Relaxed crystal structures

Sr5ZrTi4O15 (R-3m), relaxed in r2SCAN:
{"group": "R-3m", "cell": {"a": 5.587, "c": 34.312}, "sites": [["Sr", "3a", 0, 0, 0], ["Sr", "6c", 0, 0, 0.2028], ["Sr", "6c", 0, 0, 0.3979], ["Zr", "3b", 0, 0, 0.5], ["Ti", "6c", 0, 0, 0.0983], ["Ti", "6c", 0, 0, 0.3005], ["O", "9e", 0.5, 0, 0], ["O", "18h", 0.1617, 0.8383, 0.1312], ["O", "18h", 0.1659, 0.8341, 0.7321]]}

Sr7LaTi8O24 (Pm-3m), no spin, relaxed in r2SCAN:
{"group": "Pm-3m", "cell": {"a": 7.82}, "sites": [["La", "1a", 0, 0, 0], ["Sr", "1b", 0.5, 0.5, 0.5], ["Sr", "3c", 0, 0.5, 0.5], ["Sr", "3d", 0.5, 0, 0], ["Ti", "8g", 0.2507, 0.2507, 0.2507], ["O", "12i", 0, 0.246, 0.246], ["O", "12j", 0.5, 0.249, 0.249]]}
